Relaxed surfaces of Mg4VO5 (I4/m)

Miller indices refer to the conventional cell with roughly a = 6.8 Å, c = 4.3 Å. A slab's termination, or an adsorbate's site, needn't be the most stable one. Unless it was free, the lattice is the bulk crystal's, which may come from another functional.

A (001) slab with O added as an adsorbate (32 Mg, 41 O and 8 V atoms, net moment 2 μB), relaxed in r2SCAN+U with the first 20 atoms held:
81
Lattice="9.4645 0 0 0 9.4645 0 0 0 20.916" pbc="T T F"
V 4.728 -0.001 6.006
O 9.461 0 5.99
O 6.667 0.961 6.036
O 3.768 1.938 6.035
O 0.958 2.793 6.036
O 7.523 3.771 6.034
O 4.729 4.731 5.991
V 9.46 4.731 6.006
O 1.935 5.693 6.036
O 8.499 6.67 6.034
O 5.689 7.526 6.036
O 2.791 8.503 6.036
Mg 1.888 0.941 6.078
Mg 8.519 1.893 6.079
Mg 5.669 2.837 6.078
Mg 2.834 3.791 6.077
Mg 6.623 5.672 6.078
Mg 3.788 6.624 6.077
Mg 0.937 7.57 6.078
Mg 7.567 8.523 6.078
O 4.728 -0.001 8.117
V 9.461 -0.001 8.146
Mg 6.626 0.943 8.146
Mg 3.782 1.896 8.149
Mg 0.94 2.834 8.146
Mg 7.564 3.785 8.15
O 9.461 4.732 8.116
Mg 1.893 5.678 8.149
Mg 8.516 6.629 8.146
Mg 5.675 7.567 8.149
Mg 2.831 8.52 8.146
O 1.929 0.954 8.162
O 8.506 1.932 8.162
O 5.68 2.801 8.168
O 2.798 3.78 8.168
V 4.728 4.732 8.156
O 6.659 5.683 8.168
O 3.777 6.662 8.168
O 0.95 7.531 8.161
O 7.528 8.509 8.161
V 4.728 -0.001 10.266
O 9.461 -0.001 10.286
Mg 1.864 0.927 10.266
O 6.655 0.955 10.253
O 3.768 1.925 10.268
Mg 8.533 1.867 10.266
O 0.952 2.805 10.253
Mg 5.677 2.831 10.274
Mg 2.828 3.783 10.274
O 7.535 3.771 10.268
O 4.728 4.732 10.311
V 9.461 4.732 10.266
O 1.921 5.692 10.268
Mg 6.629 5.68 10.274
Mg 3.779 6.632 10.274
O 8.505 6.658 10.253
O 5.689 7.539 10.268
Mg 0.924 7.596 10.266
O 2.802 8.508 10.253
Mg 7.593 8.536 10.266
Mg 6.63 0.942 12.343
Mg 3.789 1.889 12.343
Mg 0.939 2.829 12.344
Mg 7.571 3.793 12.343
Mg 1.886 5.67 12.343
Mg 8.518 6.634 12.343
Mg 5.667 7.574 12.343
Mg 2.826 8.522 12.344
O 4.729 -0.001 12.431
O 1.854 0.915 12.352
O 8.545 1.857 12.353
O 5.71 2.794 12.387
O 2.791 3.75 12.387
V 4.728 4.731 12.42
O 9.46 4.732 12.431
O 6.666 5.713 12.387
O 3.747 6.669 12.387
O 0.912 7.606 12.353
O 7.604 8.549 12.353
V 9.46 -0.001 12.744
O 9.461 0 14.334

A (001) slab (32 Mg, 40 O and 8 V atoms), relaxed in r2SCAN+U with the first 20 atoms held:
80
Lattice="9.4645 0 0 0 9.4645 0 0 0 20.916" pbc="T T F"
V 4.728 -0.001 6.006
O 9.461 0 5.99
O 6.667 0.961 6.036
O 3.768 1.938 6.035
O 0.958 2.793 6.036
O 7.523 3.771 6.034
O 4.729 4.731 5.991
V 9.46 4.731 6.006
O 1.935 5.693 6.036
O 8.499 6.67 6.034
O 5.689 7.526 6.036
O 2.791 8.503 6.036
Mg 1.888 0.941 6.078
Mg 8.519 1.893 6.079
Mg 5.669 2.837 6.078
Mg 2.834 3.791 6.077
Mg 6.623 5.672 6.078
Mg 3.788 6.624 6.077
Mg 0.937 7.57 6.078
Mg 7.567 8.523 6.078
O 4.729 -0.001 8.116
Mg 6.626 0.943 8.147
Mg 3.784 1.897 8.146
Mg 0.94 2.834 8.147
Mg 7.563 3.787 8.147
O 9.461 4.732 8.116
Mg 1.894 5.676 8.146
Mg 8.517 6.629 8.147
Mg 5.673 7.566 8.146
Mg 2.831 8.52 8.147
V 9.461 -0.001 8.153
O 1.927 0.953 8.165
O 8.507 1.93 8.165
O 5.682 2.801 8.164
O 2.798 3.778 8.165
V 4.728 4.732 8.153
O 6.659 5.685 8.165
O 3.775 6.662 8.165
O 0.949 7.533 8.164
O 7.53 8.51 8.164
V 4.728 -0.001 10.266
O 9.461 -0.001 10.303
Mg 1.894 0.944 10.274
O 6.659 0.953 10.255
O 3.775 1.931 10.255
Mg 8.516 1.897 10.274
O 0.95 2.801 10.255
Mg 5.672 2.834 10.272
Mg 2.831 3.788 10.272
O 7.53 3.778 10.255
O 4.729 4.732 10.304
V 9.461 4.732 10.266
O 1.927 5.685 10.255
Mg 6.626 5.675 10.272
Mg 3.785 6.629 10.272
O 8.507 6.662 10.255
O 5.682 7.533 10.255
Mg 0.941 7.566 10.274
O 2.798 8.51 10.255
Mg 7.563 8.519 10.274
Mg 6.62 0.941 12.343
Mg 3.789 1.894 12.342
Mg 0.938 2.84 12.343
Mg 7.566 3.792 12.342
Mg 1.891 5.671 12.342
Mg 8.519 6.623 12.343
Mg 5.668 7.569 12.342
Mg 2.837 8.522 12.343
O 4.728 -0.001 12.43
O 1.936 0.961 12.384
O 8.499 1.939 12.385
O 5.689 2.793 12.386
O 2.79 3.771 12.386
V 4.728 4.731 12.415
O 9.461 4.732 12.43
O 6.667 5.692 12.386
O 3.768 6.67 12.386
O 0.958 7.524 12.385
O 7.521 8.502 12.385
V 9.46 9.464 12.415
